Relaxed surfaces of MnAlZr (Imma)

Miller indices refer to the conventional cell with roughly a = 5.3 Å, b = 5.4 Å, c = 7.4 Å. A slab's termination, or an adsorbate's site, needn't be the most stable one. Unless it was free, the lattice is the bulk crystal's, which may come from another functional.

A (101) slab (6 Al, 6 Mn and 6 Zr atoms, net moment 14.6 μB), relaxed in r2SCAN with the first 6 atoms held:
18
Lattice="5.3397 0 0 2.6698 4.5374 0 0 0 26.3082" pbc="T T F"
Mn 2.67 1.434 11.805
Mn 5.34 1.434 11.805
Al 4.005 3.703 11.805
Zr 6.675 3.662 13.411
Al 4.005 2.151 13.957
Zr 1.335 0.64 14.503
Al 1.335 2.249 7.51
Mn 2.657 4.484 7.549
Mn 5.352 4.484 7.549
Zr 4.005 2.22 9.078
Al 1.335 0.738 9.686
Zr 6.675 3.72 10.208
Al 4.005 0.559 16.102
Mn 2.673 2.855 16.138
Mn 5.337 2.855 16.138
Zr 1.335 0.614 17.626
Al 6.675 3.637 18.362
Zr 4.005 2.148 18.544

A (011) slab (6 Al, 6 Mn and 6 Zr atoms, net moment 16.4 μB), relaxed in r2SCAN with the first 6 atoms held:
18
Lattice="5.2646 0 0 -2.5899 4.5835 0 0 0 26.338" pbc="T T F"
Zr -2.431 4.491 11.822
Mn 2.826 1.423 12.355
Zr 0.229 2.939 12.887
Al 1.547 0.633 14.516
Mn 4.18 0.633 14.516
Al 2.885 2.925 14.516
Zr 2.699 1.497 7.659
Mn 0.116 3.004 7.919
Zr -2.498 4.53 8.639
Al -1.164 2.22 10.184
Mn 1.479 2.209 10.174
Al 0.169 4.505 10.184
Zr 0.267 2.916 16.15
Mn -2.302 4.416 16.662
Zr 2.94 1.357 17.262
Al 0.351 1.353 18.765
Mn -0.945 3.624 18.821
Al 1.669 3.612 18.765

A (211) slab (20 Al, 20 Mn and 20 Zr atoms, net moment 51.6 μB), relaxed in r2SCAN:
60
Lattice="5.2646 0 0 -0.3871 17.5219 0 0 0 26.3065" pbc="T T F"
Mn 3.944 1.965 7.636
Zr 3.845 6.844 8.536
Mn 2.608 4.049 8.638
Al -0.06 4.053 8.574
Al 1.158 8.471 8.594
Al 2.415 12.738 8.639
Zr 1.049 15.532 8.552
Al 3.635 17.09 8.573
Mn -0.184 12.725 8.672
Zr 1.349 1.235 9.006
Zr 3.756 9.957 9.078
Mn 1.192 6.056 9.755
Mn 3.664 14.77 9.758
Zr 3.946 2.017 10.595
Zr 1.099 10.791 10.62
Mn 5.064 8.034 10.841
Mn 2.259 16.774 10.838
Al 1.245 3.645 10.873
Al 2.431 8.04 10.906
Al 3.689 12.389 10.907
Al -0.371 16.777 10.898
Zr 3.867 5.262 11.138
Zr 1.061 13.992 11.151
Mn 1.324 1.263 11.999
Mn 3.762 10.021 12.045
Zr 1.197 6.039 12.839
Zr 3.64 14.79 12.876
Mn -0.034 3.265 13.135
Al 2.594 3.27 13.143
Al 3.818 7.644 13.153
Al -0.221 12.018 13.163
Mn 2.406 12.024 13.171
Al 0.993 16.405 13.153
Zr 3.997 0.498 13.43
Zr 1.175 9.249 13.467
Mn 3.875 5.267 14.261
Mn 1.048 14.025 14.308
Zr 1.312 1.297 15.155
Zr 3.77 10.026 15.168
Al 3.948 2.899 15.4
Al -0.058 7.248 15.4
Al 1.128 11.644 15.434
Al 2.356 16.033 15.409
Mn 2.573 7.255 15.465
Mn -0.274 16.036 15.468
Zr 1.273 4.497 15.687
Zr 3.691 13.271 15.712
Mn 3.973 0.519 16.548
Mn 1.18 9.233 16.551
Zr 3.881 5.331 17.228
Zr 1.024 14.054 17.301
Mn 2.556 2.563 17.634
Al -0.043 2.55 17.668
Al 1.214 6.818 17.713
Mn -0.236 11.24 17.668
Al 2.432 11.235 17.733
Al 3.615 15.72 17.734
Zr 3.792 8.445 17.77
Zr 0.936 17.278 17.754
Mn 3.692 13.324 18.67

A (110) slab (12 Al, 12 Mn and 12 Zr atoms, net moment 30.1 μB), relaxed in r2SCAN:
36
Lattice="5.2646 0 0 0.2359 10.5266 0 0 0 26.2921" pbc="T T F"
Al 3.976 1.328 7.546
Mn 1.257 1.285 7.581
Zr 0.087 3.864 8.603
Zr 5.452 9.282 8.597
Al 2.74 5.289 9.323
Al 2.655 0.005 9.406
Mn 2.7 2.673 9.359
Mn 2.836 7.869 9.422
Zr 0.032 1.321 10.347
Zr 5.41 6.604 10.359
Mn 4.095 3.986 11.212
Mn 4.221 9.25 11.232
Al 1.462 3.971 11.26
Al 1.573 9.236 11.285
Zr 2.719 1.338 12.21
Zr 2.813 6.598 12.187
Al 0.092 2.664 13.146
Mn 0.158 5.304 13.119
Al 0.21 7.927 13.146
Mn 0.026 0.024 13.173
Zr 2.73 3.991 14.082
Zr 2.872 9.257 14.105
Al 3.987 1.358 15.032
Al 4.112 6.618 15.007
Mn 1.354 1.342 15.08
Mn 1.464 6.605 15.06
Zr 0.152 4.007 15.945
Zr 0.274 9.25 15.933
Mn 2.749 2.655 16.933
Al 2.794 5.323 16.886
Mn 2.849 7.986 16.87
Al 2.709 0.039 16.969
Zr 0.097 1.464 17.689
Zr 0.233 6.573 17.695
Al 1.473 4 18.746
Mn 4.192 4.043 18.711

A (010) slab (10 Al, 10 Mn and 10 Zr atoms, net moment 26.5 μB), relaxed in r2SCAN with the first 12 atoms held:
30
Lattice="5.3068 0 0 0 7.3614 0 0 0 27.0142" pbc="T T F"
Mn 0 0 11.505
Mn 2.653 3.681 11.505
Zr 2.653 0.934 12.84
Zr 0 2.747 12.84
Al 1.327 5.521 12.84
Al 3.98 5.521 12.84
Mn 0 0 14.175
Mn 2.653 3.681 14.175
Al 1.327 1.84 15.509
Al 3.98 1.84 15.509
Zr 0 4.615 15.509
Zr 2.653 6.427 15.509
Al 1.327 5.521 7.552
Al 3.98 5.521 7.552
Zr 2.653 0.892 7.67
Zr 0 2.789 7.67
Mn 0 0.074 8.754
Mn 2.653 3.607 8.754
Al 1.327 1.84 10.175
Al 3.98 1.84 10.175
Zr 0 4.598 10.162
Zr 2.653 6.444 10.162
Mn 0 0.004 16.874
Mn 2.653 3.677 16.874
Zr 2.653 0.886 18.077
Zr 0 2.795 18.077
Al 1.327 5.521 18.215
Al 3.98 5.521 18.215
Mn 0 0.333 19.557
Mn 2.653 3.348 19.557

A (001) slab (6 Al, 6 Mn and 6 Zr atoms, net moment 14.3 μB), relaxed in r2SCAN with the first 6 atoms held:
18
Lattice="5.3397 0 0 0 5.3068 0 0 0 25.1082" pbc="T T F"
Zr 4.005 2.653 11.181
Al 1.335 1.327 12.087
Al 1.335 3.98 12.087
Zr 4.005 0 12.993
Mn 0 2.653 13.927
Mn 2.67 2.653 13.927
Zr 1.335 0 7.822
Al 4.005 1.332 8.46
Al 4.005 3.975 8.46
Zr 1.335 2.653 9.358
Mn 0.001 0 10.224
Mn 2.669 0 10.224
Zr 1.335 0 14.846
Al 4.005 1.337 15.708
Al 4.005 3.97 15.708
Zr 1.335 2.653 16.563
Mn 0.052 0 17.567
Mn 2.618 0 17.567

A (121) slab (20 Al, 20 Mn and 20 Zr atoms, net moment 52.3 μB), relaxed in r2SCAN:
60
Lattice="5.2646 0 0 0.3207 17.4633 0 0 0 26.3445" pbc="T T F"
Al 2.969 15.896 7.636
Zr 5.301 2.324 8.515
Zr 2.863 11.001 8.526
Mn 2.7 0.721 8.649
Al 4.086 5.153 8.621
Mn 0.232 9.32 8.619
Al 1.638 13.881 8.627
Mn 1.392 5.16 8.653
Mn 4.219 13.86 8.665
Zr 2.896 7.915 9.035
Zr 0.359 16.627 8.951
Al 0.289 11.835 9.735
Al 2.746 3.145 9.763
Zr 0.235 7.1 10.624
Zr 3.027 15.823 10.645
Al 1.438 1.146 10.907
Mn 4.089 1.18 10.88
Mn 2.828 5.563 10.879
Mn 1.638 9.892 10.864
Al 4.252 9.86 10.921
Mn 0.375 14.258 10.896
Zr 2.959 12.62 11.147
Zr 0.133 3.91 11.164
Al 0.397 16.633 12.035
Al 2.873 7.909 12.06
Zr 2.819 3.114 12.878
Zr 0.353 11.83 12.861
Mn 0.151 1.533 13.172
Al 1.538 5.902 13.171
Mn 4.171 5.891 13.184
Mn 2.944 10.265 13.172
Mn 1.716 14.639 13.16
Al 4.349 14.628 13.174
Zr 0.27 8.7 13.483
Zr 3.068 17.416 13.466
Al 0.226 3.897 14.31
Al 3.014 12.621 14.285
Zr 2.929 7.91 15.197
Zr 0.49 16.62 15.181
Al 4.129 1.92 15.437
Mn 0.248 6.271 15.448
Al 1.635 10.67 15.424
Mn 1.478 1.887 15.464
Mn 4.249 10.638 15.48
Mn 3.06 14.967 15.465
Zr 2.86 4.707 15.699
Zr 0.388 13.43 15.721
Al 0.334 8.694 16.609
Al 3.142 17.384 16.581
Zr 2.992 12.614 17.31
Zr 0.264 3.903 17.394
Mn 2.867 2.346 17.696
Al 4.25 6.648 17.717
Mn 1.669 6.67 17.68
Mn 0.391 11.21 17.726
Al 1.802 15.377 17.723
Mn 4.495 15.37 17.692
Zr 0.266 0.742 17.83
Zr 3.024 9.529 17.818
Al 2.919 4.634 18.709

A (103) slab (20 Al, 20 Mn and 20 Zr atoms, net moment 49.4 μB), relaxed in r2SCAN:
60
Lattice="9.1674 0 0 -3.1102 10.2164 0 0 0 26.1362" pbc="T T F"
Al 3.765 8.138 7.635
Al 3.091 2.338 8.6
Zr 0.74 4.38 8.57
Mn 6.679 4.82 8.626
Al 1.479 7.427 8.623
Zr -0.812 9.549 8.558
Mn 7.474 2.289 8.652
Mn 5.958 7.427 8.664
Mn 5.211 9.924 8.678
Zr 5.246 0.155 8.987
Zr 3.68 5.361 8.977
Al 0.725 1.613 9.718
Al -0.857 6.72 9.709
Zr 5.229 2.984 10.556
Zr 3.652 8.092 10.634
Mn 2.97 0.912 10.816
Mn 2.19 3.454 10.807
Mn 1.397 6.012 10.81
Mn 0.627 8.554 10.816
Al 7.538 0.894 10.882
Al 5.972 6.009 10.873
Zr -0.883 3.918 11.089
Zr -2.419 9.03 11.09
Al 5.218 0.191 11.98
Al 3.659 5.3 11.974
Zr 0.673 1.599 12.774
Zr -0.893 6.707 12.771
Mn 6.737 2.051 13.068
Al 1.373 4.604 13.063
Mn 5.956 4.597 13.055
Mn 5.182 7.159 13.068
Al -0.176 9.715 13.073
Mn 4.408 9.722 13.081
Zr 3.634 2.503 13.362
Zr 2.09 7.611 13.365
Al -0.911 3.911 14.156
Al -2.462 9.018 14.162
Zr 5.191 0.184 15.048
Zr 3.617 5.289 15.046
Mn 2.118 0.648 15.329
Mn 1.338 3.19 15.321
Al 5.937 3.208 15.254
Mn 0.57 5.765 15.32
Mn -0.199 8.306 15.326
Al 4.392 8.31 15.263
Zr 6.712 6.227 15.503
Zr 8.246 1.118 15.58
Al 3.583 2.489 16.418
Al 2.054 7.599 16.427
Zr -0.938 3.947 17.15
Zr -2.483 8.958 17.16
Al 1.217 1.764 17.536
Mn 6.001 1.813 17.484
Mn 5.154 4.394 17.458
Al -0.282 6.892 17.513
Mn 4.407 6.892 17.472
Mn 3.686 9.499 17.51
Zr 2.009 4.77 17.578
Zr 0.457 9.938 17.566
Al 6.599 6.181 18.501

A (013) slab (20 Al, 20 Mn and 20 Zr atoms, net moment 51.8 μB), relaxed in r2SCAN:
60
Lattice="5.3068 0 0 0 17.6295 0 0 0 26.1482" pbc="T T F"
Mn 0 2.475 7.601
Zr 2.653 6.48 8.476
Zr 0 15.239 8.484
Al 1.323 0.391 8.634
Al 3.984 0.391 8.634
Mn 0 4.906 8.573
Mn 2.653 13.552 8.571
Al 1.335 9.263 8.664
Al 3.972 9.263 8.664
Zr 2.653 3.247 8.953
Zr 0 12.075 9.034
Mn 2.653 16.074 9.724
Mn 0 7.298 9.77
Zr 0 2.507 10.515
Zr 2.653 11.299 10.569
Mn 2.653 0.89 10.839
Mn 0 9.755 10.829
Al 1.328 5.294 10.853
Al 3.979 5.294 10.853
Al 1.328 14.079 10.856
Al 3.979 14.079 10.856
Zr 2.653 8.094 11.114
Zr 0 16.892 11.093
Mn 2.653 3.318 11.947
Mn 0 12.136 12.004
Zr 0 7.35 12.799
Zr 2.653 16.145 12.773
Al 1.324 1.339 13.062
Al 3.982 1.339 13.062
Mn 2.653 5.741 13.074
Al 1.324 10.142 13.086
Al 3.982 10.142 13.086
Mn 0 14.556 13.074
Zr 0 4.132 13.349
Zr 2.653 12.966 13.375
Mn 0 16.975 14.144
Mn 2.653 8.164 14.201
Zr 2.653 3.388 15.034
Zr 0 12.219 15.055
Mn 0 1.727 15.319
Al 1.328 6.188 15.295
Al 3.979 6.188 15.295
Mn 2.653 10.592 15.309
Al 1.328 15.032 15.292
Al 3.979 15.032 15.292
Zr 2.653 0.183 15.579
Zr 0 8.975 15.633
Mn 0 4.184 16.379
Mn 2.653 13.037 16.424
Zr 0 17.037 17.114
Zr 2.653 8.234 17.196
Al 1.335 2.219 17.484
Al 3.972 2.219 17.484
Al 1.323 11.091 17.515
Al 3.984 11.091 17.515
Mn 0 6.576 17.576
Mn 2.653 15.559 17.577
Zr 2.653 5.002 17.672
Zr 0 13.872 17.664
Mn 0 9.007 18.547

A (112) slab (8 Al, 8 Mn and 8 Zr atoms, net moment 20.9 μB), relaxed in r2SCAN with the first 12 atoms held:
24
Lattice="5.2646 0 0 0.0332 7.5282 0 0 0 24.2205" pbc="T T F"
Mn 1.472 1.91 10.141
Al 4.104 1.91 10.141
Zr 2.818 6.615 10.132
Zr 0.159 4.734 10.151
Al 0.177 0.034 11.457
Mn 2.826 3.798 11.457
Zr 2.833 0.981 12.783
Zr 0.229 2.863 12.763
Al 1.547 5.686 12.773
Mn 4.18 5.686 12.773
Mn 0.236 0.045 14.089
Al 2.885 3.809 14.089
Al 1.419 5.705 7.545
Mn 4.091 5.647 7.567
Zr 2.677 0.912 7.694
Zr 0.186 2.837 7.702
Mn 0.124 0.105 8.751
Al 2.756 3.754 8.8
Zr 0.273 4.765 15.319
Mn 1.579 1.931 15.425
Zr 2.918 6.694 15.351
Al 4.234 1.929 15.481
Al 0.377 7.344 16.622
Mn 2.886 4.124 16.732
